Relaxed structures from a DFT study of the step Et* + H* → C2H6 (earlier: C2H6 dissociates at a bond to H) on bare Ru(0001)

They can include metastable forms, forms that only their symmetry keeps from distorting, and reference structures, such as a clean host or a free molecule. Many lattices were held, and may come from another functional. Learned potentials proposed many of the starting structures, and made any amorphous part.

A slab (2 C, 6 H and 64 Ru atoms), relaxed in r2SCAN+rVV10 with the first 32 atoms held:
72
Lattice="10.788 0 0 -5.394 9.3427 0 0 0 20" pbc="T T F"
Ru 0 1.557 4.75
Ru 2.697 1.557 4.75
Ru 5.394 1.557 4.75
Ru 8.091 1.557 4.75
Ru -1.348 3.893 4.75
Ru 1.348 3.893 4.75
Ru 4.045 3.893 4.75
Ru 6.743 3.893 4.75
Ru -2.697 6.228 4.75
Ru 0 6.228 4.75
Ru 2.697 6.228 4.75
Ru 5.394 6.228 4.75
Ru -4.045 8.564 4.75
Ru -1.348 8.564 4.75
Ru 1.348 8.564 4.75
Ru 4.045 8.564 4.75
Ru 1.348 0.779 6.876
Ru 4.045 0.779 6.876
Ru 6.743 0.779 6.876
Ru 9.44 0.779 6.876
Ru 0 3.114 6.876
Ru 2.697 3.114 6.876
Ru 5.394 3.114 6.876
Ru 8.091 3.114 6.876
Ru -1.348 5.45 6.876
Ru 1.348 5.45 6.876
Ru 4.045 5.45 6.876
Ru 6.743 5.45 6.876
Ru -2.697 7.786 6.876
Ru 0 7.786 6.876
Ru 2.697 7.786 6.876
Ru 5.394 7.786 6.876
Ru 0.009 1.55 9.01
Ru 2.7 1.56 9.01
Ru 5.401 1.564 8.988
Ru 8.108 1.562 9.006
Ru -1.345 3.885 8.992
Ru 1.361 3.89 9.004
Ru 4.055 3.887 9
Ru 6.751 3.887 8.997
Ru -2.682 6.23 9.005
Ru 0.003 6.219 8.978
Ru 2.699 6.231 8.998
Ru 5.402 6.228 8.995
Ru -4.038 8.565 8.991
Ru -1.335 8.553 9.009
Ru 1.355 8.554 8.991
Ru 4.052 8.564 9.004
Ru 1.34 0.78 11.048
Ru 9.46 0.783 11.049
Ru 0.008 3.115 11.048
Ru 2.689 3.138 11.048
Ru 8.106 3.141 11.046
Ru 5.399 3.16 11.04
Ru 6.733 5.448 11.048
Ru 1.36 5.454 11.043
Ru 4.046 5.454 11.044
Ru 2.727 7.758 11.046
Ru 5.398 7.785 11.048
Ru 4.045 0.786 11.07
Ru 6.751 0.773 11.06
Ru -1.35 5.427 11.062
Ru -2.741 7.766 11.069
Ru 0.027 7.867 11.144
H -1.346 6.978 12.094
C 0.074 9.258 12.81
H 6.331 0.688 12.919
H 4.543 0.584 12.969
H 1.072 7.81 14.084
C 0.184 8.446 14.108
H -0.689 7.804 14.233
H 0.256 9.11 14.977

A slab (2 C, 6 H and 64 Ru atoms), relaxed in rev-vdW-DF2 with the first 32 atoms held:
72
Lattice="10.788 0 0 -5.394 9.3427 0 0 0 20" pbc="T T F"
Ru 0 1.557 4.75
Ru 2.697 1.557 4.75
Ru 5.394 1.557 4.75
Ru 8.091 1.557 4.75
Ru -1.348 3.893 4.75
Ru 1.348 3.893 4.75
Ru 4.045 3.893 4.75
Ru 6.743 3.893 4.75
Ru -2.697 6.228 4.75
Ru 0 6.228 4.75
Ru 2.697 6.228 4.75
Ru 5.394 6.228 4.75
Ru -4.045 8.564 4.75
Ru -1.348 8.564 4.75
Ru 1.348 8.564 4.75
Ru 4.045 8.564 4.75
Ru 1.348 0.779 6.876
Ru 4.045 0.779 6.876
Ru 6.743 0.779 6.876
Ru 9.44 0.779 6.876
Ru 0 3.114 6.876
Ru 2.697 3.114 6.876
Ru 5.394 3.114 6.876
Ru 8.091 3.114 6.876
Ru -1.348 5.45 6.876
Ru 1.348 5.45 6.876
Ru 4.045 5.45 6.876
Ru 6.743 5.45 6.876
Ru -2.697 7.786 6.876
Ru 0 7.786 6.876
Ru 2.697 7.786 6.876
Ru 5.394 7.786 6.876
Ru 0.007 1.551 9.015
Ru 2.699 1.56 9.016
Ru 5.399 1.565 8.995
Ru 8.105 1.562 9.012
Ru -1.346 3.886 8.998
Ru 1.36 3.891 9.01
Ru 4.054 3.887 9.006
Ru 6.749 3.888 9.002
Ru -2.684 6.231 9.009
Ru 0.002 6.219 8.985
Ru 2.696 6.232 9.004
Ru 5.4 6.229 9.001
Ru -4.039 8.566 8.997
Ru -1.338 8.554 9.014
Ru 1.354 8.554 8.998
Ru 4.05 8.564 9.009
Ru 1.341 0.78 11.065
Ru 4.04 0.786 11.085
Ru 6.751 0.774 11.074
Ru 9.457 0.783 11.066
Ru 0.005 3.116 11.064
Ru 2.688 3.136 11.064
Ru 8.104 3.138 11.061
Ru 5.398 3.159 11.058
Ru -1.35 5.43 11.076
Ru 6.732 5.448 11.064
Ru 1.358 5.456 11.06
Ru 4.045 5.455 11.061
Ru -2.74 7.77 11.084
Ru 2.726 7.759 11.063
Ru 5.397 7.786 11.064
Ru 0.026 7.862 11.153
H -1.348 6.977 12.129
C 0.073 9.255 12.825
H 6.336 0.69 12.94
H 4.534 0.586 12.987
H 1.073 7.8 14.111
C 0.178 8.442 14.129
H -0.704 7.796 14.256
H 0.248 9.114 15.004

A slab (2 C, 6 H and 64 Ru atoms), relaxed in PBEsol with the first 32 atoms held:
72
Lattice="10.788 0 0 -5.394 9.3427 0 0 0 20" pbc="T T F"
Ru 0 1.557 4.75
Ru 2.697 1.557 4.75
Ru 5.394 1.557 4.75
Ru 8.091 1.557 4.75
Ru -1.348 3.893 4.75
Ru 1.348 3.893 4.75
Ru 4.045 3.893 4.75
Ru 6.743 3.893 4.75
Ru -2.697 6.228 4.75
Ru 0 6.228 4.75
Ru 2.697 6.228 4.75
Ru 5.394 6.228 4.75
Ru -4.045 8.564 4.75
Ru -1.348 8.564 4.75
Ru 1.348 8.564 4.75
Ru 4.045 8.564 4.75
Ru 1.348 0.779 6.876
Ru 4.045 0.779 6.876
Ru 6.743 0.779 6.876
Ru 9.44 0.779 6.876
Ru 0 3.114 6.876
Ru 2.697 3.114 6.876
Ru 5.394 3.114 6.876
Ru 8.091 3.114 6.876
Ru -1.348 5.45 6.876
Ru 1.348 5.45 6.876
Ru 4.045 5.45 6.876
Ru 6.743 5.45 6.876
Ru -2.697 7.786 6.876
Ru 0 7.786 6.876
Ru 2.697 7.786 6.876
Ru 5.394 7.786 6.876
Ru 0.009 1.55 8.991
Ru 2.698 1.56 8.987
Ru 5.4 1.566 8.969
Ru 8.107 1.562 8.986
Ru -1.345 3.884 8.974
Ru 1.361 3.891 8.986
Ru 4.055 3.885 8.982
Ru 6.751 3.886 8.979
Ru -2.682 6.23 8.986
Ru 0.004 6.218 8.962
Ru 2.697 6.231 8.98
Ru 5.402 6.228 8.977
Ru -4.037 8.565 8.973
Ru -1.338 8.554 8.986
Ru 1.356 8.553 8.971
Ru 4.05 8.564 8.986
Ru 1.338 0.78 11.013
Ru 4.051 0.784 11.039
Ru 6.743 0.772 11.03
Ru 9.46 0.782 11.014
Ru 0.008 3.113 11.013
Ru 2.687 3.135 11.013
Ru 8.106 3.139 11.011
Ru 5.4 3.164 11.008
Ru -1.351 5.429 11.025
Ru 6.735 5.447 11.012
Ru 1.362 5.453 11.01
Ru 4.045 5.454 11.008
Ru -2.74 7.764 11.035
Ru 2.727 7.757 11.013
Ru 5.397 7.786 11.012
Ru 0.023 7.867 11.1
H -1.346 6.979 12.059
C 0.049 9.287 12.708
H 6.331 0.731 12.836
H 4.502 0.652 12.862
C 0.117 8.545 14.047
H 1.008 7.899 14.078
H -0.771 7.906 14.178
H 0.168 9.252 14.896
